Relaxed point defects in BaPd3Cu2 (P6/mmm)

Each is one defect in a periodic cell, named by the atoms that it adds and removes. Nearby atoms may have rearranged, and its site needn't be the most stable one. Unless it was free, the lattice is the bulk crystal's, which may come from another functional.

One Ba vacancy (Ba8Cu18Pd27), relaxed in PBEsol:
53
Lattice="-8.2335 -4.7536 0 8.2335 -4.7536 0 0 0 12.1415" pbc="T T T"
Cu 0 -6.672 0
Ba -2.744 -4.754 0
Ba 2.744 -4.754 0
Cu -5.778 -3.336 0
Cu 5.778 -3.336 0
Cu 0 -2.835 0
Cu -2.456 -1.418 0
Cu 2.456 -1.418 0
Pd 0 -4.754 1.891
Pd -4.117 -2.377 1.891
Pd 4.117 -2.377 1.891
Pd -1.38 -7.117 2.073
Pd 1.38 -7.117 2.073
Pd -5.474 -4.754 2.073
Pd 5.474 -4.754 2.073
Pd -1.38 -2.39 2.073
Pd 1.38 -2.39 2.073
Ba 0 0 3.917
Cu 0 -6.265 4.04
Ba -2.744 -4.754 4.033
Ba 2.744 -4.754 4.033
Cu 0 -3.242 4.04
Cu -5.426 -3.133 4.04
Cu 5.426 -3.133 4.04
Cu -2.808 -1.621 4.04
Cu 2.808 -1.621 4.04
Pd -1.368 -7.137 6.071
Pd 1.368 -7.137 6.071
Pd -5.497 -4.754 6.071
Pd 0 -4.754 6.071
Pd 5.497 -4.754 6.071
Pd -4.117 -2.377 6.071
Pd -1.368 -2.37 6.071
Pd 1.368 -2.37 6.071
Pd 4.117 -2.377 6.071
Cu 0 -6.265 8.102
Ba -2.744 -4.754 8.108
Ba 2.744 -4.754 8.108
Cu 0 -3.242 8.102
Cu -5.426 -3.133 8.102
Cu 5.426 -3.133 8.102
Cu -2.808 -1.621 8.102
Cu 2.808 -1.621 8.102
Ba 0 0 8.225
Pd -1.38 -7.117 10.069
Pd 1.38 -7.117 10.069
Pd -5.474 -4.754 10.069
Pd 5.474 -4.754 10.069
Pd -1.38 -2.39 10.069
Pd 1.38 -2.39 10.069
Pd 0 -4.754 10.25
Pd -4.117 -2.377 10.25
Pd 4.117 -2.377 10.25
